Relaxed crystal structures

Ga5As3Te3 (Pmm2), relaxed in r2SCAN+rVV10:
{"group": "Pmm2", "cell": {"a": 4.066, "b": 12.249, "c": 5.793}, "sites": [["Ga", "1a", 0, 0, 0], ["Ga", "2g", 0, 0.3299, 0.0238], ["Ga", "2h", 0.5, 0.1577, 0.4982], ["As", "1c", 0.5, 0, 0.7565], ["As", "2g", 0, 0.1611, 0.2547], ["Te", "1b", 0, 0.5, 0.2841], ["Te", "2h", 0.5, 0.3421, 0.732]]}

Ga5As3Te3 (Cm), relaxed in r2SCAN+rVV10:
{"group": "Cm", "cell": {"a": 7.057, "b": 12.263, "c": 7.034, "beta": 109.18}, "sites": [["Ga", "4b", 0, 0.3489, 0], ["Ga", "2a", 0.5108, 0, 0.5339], ["Ga", "4b", 0.481, 0.3242, 0.4935], ["As", "4b", 0.1118, 0.3378, 0.3741], ["As", "2a", 0.6616, 0, 0.8971], ["Te", "2a", 0.1119, 0, 0.353], ["Te", "4b", 0.1012, 0.1571, 0.8877]]}

SrGa2As2 (P2/m), relaxed in r2SCAN+rVV10:
{"group": "P2/m", "cell": {"a": 9.576, "b": 4.042, "c": 12.503, "beta": 95.76}, "sites": [["Sr", "1a", 0, 0, 0], ["Sr", "1g", 0.5, 0, 0.5], ["Sr", "2n", 0.2, 0.5, 0.2764], ["Ga", "2m", 0.1077, 0, 0.5631], ["Ga", "2m", 0.4002, 0, 0.0537], ["Ga", "2n", 0.1969, 0.5, 0.8245], ["Ga", "2n", 0.3938, 0.5, 0.7195], ["As", "2m", 0.0527, 0, 0.7578], ["As", "2m", 0.4494, 0, 0.2543], ["As", "2n", 0.2438, 0.5, 0.0245], ["As", "2n", 0.2595, 0.5, 0.534]]}
